Relaxed structures: Fm-3m Cu(110) on Fm-3m BaTe(100)

8 cells of Cu(110) on 3 of BaTe(100), with [001] along [001]; the film is strained by +4.3% and −1.7% in the plane and −0.1% along its normal. The learned potential PET-MAD placed the film on the substrate, for up to three pairs of terminations. DFT then relaxed up to 6 Å on each side of the interface, with the rest of the substrate held and the rest of the film rigid, and the same atoms of each slab alone.

The interface (Ba18Cu80Te18), relaxed in r2SCAN+rVV10:
116
Lattice="4.9642 4.9642 0 -9.9285 4.9642 0 0 0 44.8" pbc="T T F"
Te 0.005 0.005 6.97
Ba -2.476 2.485 7.049
Te -4.959 4.969 6.97
Te 0.005 4.969 6.97
Ba -7.44 7.449 7.049
Ba -2.476 7.449 7.049
Ba 0.006 0.006 10.451
Te -2.478 2.489 10.471
Te 2.486 2.489 10.471
Ba -4.958 4.97 10.451
Ba 0.006 4.97 10.451
Te -2.478 7.453 10.471
Te 0 0 13.973
Ba -2.482 2.482 13.973
Ba 2.482 2.482 13.973
Te -4.964 4.964 13.973
Te 0 4.964 13.973
Ba -2.482 7.446 13.973
Ba 0 0 17.483
Te -2.482 2.482 17.483
Te 2.482 2.482 17.483
Ba -4.964 4.964 17.483
Ba 0 4.964 17.483
Te -2.482 7.446 17.483
Ba -2.486 2.474 20.978
Te 0.007 4.946 20.961
Te -4.974 4.964 20.959
Ba -7.449 7.438 20.998
Ba -2.475 7.429 20.986
Te -4.961 9.914 20.962
Ba -4.937 4.91 24.425
Ba -0.017 4.953 24.438
Ba 4.95 4.952 24.422
Te -2.489 2.462 24.503
Te -2.472 7.41 24.552
Te -7.445 7.419 24.689
Cu 0.574 2.106 26.785
Cu -5.942 3.121 26.77
Cu -1.575 3.694 26.77
Cu 2.826 4.357 26.785
Cu -7.584 5.188 26.796
Cu -3.159 5.914 26.773
Cu 1.231 6.514 26.77
Cu -5.224 7.552 26.795
Cu -3.705 3.674 27.929
Cu 0.687 4.244 27.928
Cu -5.422 5.39 27.912
Cu -1.023 5.953 27.924
Cu -4.844 9.775 27.875
Cu -1.618 1.582 27.952
Cu -3.074 8.005 27.993
Cu -7.293 7.258 28.074
Cu 0.455 2.03 29.224
Cu -5.81 3.212 29.198
Cu -1.473 3.824 29.191
Cu 2.9 4.475 29.225
Cu -7.621 5.118 29.24
Cu -3.244 5.775 29.2
Cu 1.108 6.402 29.191
Cu -5.153 7.588 29.238
Cu -1.725 1.69 30.467
Cu -3.615 3.581 30.454
Cu 0.73 4.201 30.459
Cu -5.441 5.408 30.457
Cu -1.09 6.021 30.454
Cu -7.318 7.284 30.506
Cu -2.979 7.909 30.48
Cu -4.841 9.772 30.454
Cu 0.435 2.013 31.709
Cu -5.768 3.243 31.701
Cu -1.431 3.866 31.699
Cu 2.918 4.495 31.71
Cu -7.627 5.109 31.713
Cu -3.277 5.735 31.702
Cu 1.064 6.362 31.699
Cu -5.144 7.593 31.713
Cu -1.733 1.699 32.972
Cu -3.595 3.561 32.972
Cu 0.749 4.181 32.972
Cu -5.456 5.422 32.972
Cu -1.113 6.043 32.972
Cu -7.318 7.284 32.972
Cu -2.974 7.905 32.972
Cu -4.836 9.766 32.972
Cu 0.438 2.009 34.206
Cu -5.767 3.25 34.206
Cu -1.423 3.871 34.206
Cu 2.921 4.492 34.206
Cu -7.628 5.112 34.206
Cu -3.285 5.732 34.206
Cu 1.059 6.353 34.206
Cu -5.146 7.594 34.206
Cu -1.733 1.699 35.44
Cu -3.594 3.56 35.44
Cu 0.749 4.181 35.44
Cu -5.456 5.422 35.44
Cu -1.112 6.042 35.44
Cu -7.317 7.283 35.44
Cu -2.974 7.904 35.44
Cu -4.835 9.765 35.44
Cu 0.438 2.006 36.734
Cu -5.768 3.248 36.734
Cu -1.424 3.868 36.734
Cu 2.92 4.489 36.734
Cu -7.629 5.109 36.734
Cu -3.286 5.73 36.734
Cu 1.058 6.35 36.734
Cu -5.147 7.591 36.734
Cu -1.736 1.696 37.862
Cu -3.597 3.558 37.862
Cu 0.746 4.179 37.862
Cu -5.459 5.42 37.862
Cu -1.115 6.04 37.862
Cu -7.321 7.281 37.862
Cu -2.977 7.902 37.862
Cu -4.838 9.763 37.862

The strained slab of Fm-3m Cu(110) alone (Cu80), relaxed in r2SCAN+rVV10:
80
Lattice="4.9642 4.9642 0 -9.9285 4.9642 0 0 0 25.6" pbc="T T F"
Cu 0.44 2.005 7.256
Cu -5.765 3.246 7.256
Cu -1.422 3.866 7.256
Cu 2.923 4.489 7.256
Cu -7.627 5.108 7.256
Cu -3.283 5.729 7.256
Cu 1.062 6.351 7.256
Cu -5.144 7.59 7.257
Cu -1.731 1.695 8.378
Cu -3.593 3.558 8.377
Cu 0.751 4.178 8.376
Cu -5.454 5.418 8.377
Cu -1.11 6.038 8.376
Cu -7.316 7.28 8.376
Cu -2.971 7.9 8.377
Cu -4.834 9.762 8.378
Cu 0.442 2.007 9.681
Cu -5.765 3.246 9.681
Cu -1.421 3.867 9.681
Cu 2.923 4.487 9.681
Cu -7.625 5.109 9.681
Cu -3.281 5.73 9.681
Cu 1.062 6.35 9.681
Cu -5.144 7.59 9.681
Cu -1.73 1.695 10.916
Cu -3.592 3.558 10.917
Cu 0.751 4.178 10.916
Cu -5.453 5.419 10.916
Cu -1.11 6.039 10.916
Cu -7.315 7.28 10.916
Cu -2.972 7.902 10.916
Cu -4.833 9.763 10.917
Cu 0.442 2.006 12.164
Cu -5.764 3.247 12.164
Cu -1.42 3.868 12.164
Cu 2.923 4.488 12.164
Cu -7.625 5.109 12.164
Cu -3.282 5.73 12.164
Cu 1.062 6.35 12.164
Cu -5.144 7.591 12.164
Cu -1.73 1.696 13.422
Cu -3.592 3.558 13.422
Cu 0.752 4.178 13.422
Cu -5.454 5.42 13.422
Cu -1.11 6.04 13.422
Cu -7.315 7.281 13.422
Cu -2.972 7.902 13.422
Cu -4.833 9.763 13.422
Cu 0.441 2.007 14.656
Cu -5.764 3.247 14.656
Cu -1.421 3.868 14.656
Cu 2.923 4.489 14.656
Cu -7.626 5.109 14.656
Cu -3.282 5.73 14.656
Cu 1.062 6.35 14.656
Cu -5.144 7.591 14.656
Cu -1.73 1.696 15.891
Cu -3.592 3.557 15.891
Cu 0.752 4.178 15.891
Cu -5.453 5.419 15.891
Cu -1.11 6.04 15.891
Cu -7.315 7.28 15.891
Cu -2.971 7.901 15.891
Cu -4.833 9.763 15.891
Cu 0.44 2.004 17.185
Cu -5.765 3.245 17.185
Cu -1.421 3.865 17.185
Cu 2.922 4.486 17.185
Cu -7.627 5.106 17.185
Cu -3.283 5.727 17.185
Cu 1.061 6.347 17.185
Cu -5.145 7.588 17.185
Cu -1.733 1.694 18.312
Cu -3.595 3.555 18.312
Cu 0.749 4.176 18.312
Cu -5.456 5.417 18.312
Cu -1.113 6.037 18.312
Cu -7.318 7.278 18.312
Cu -2.974 7.899 18.312
Cu -4.836 9.761 18.312
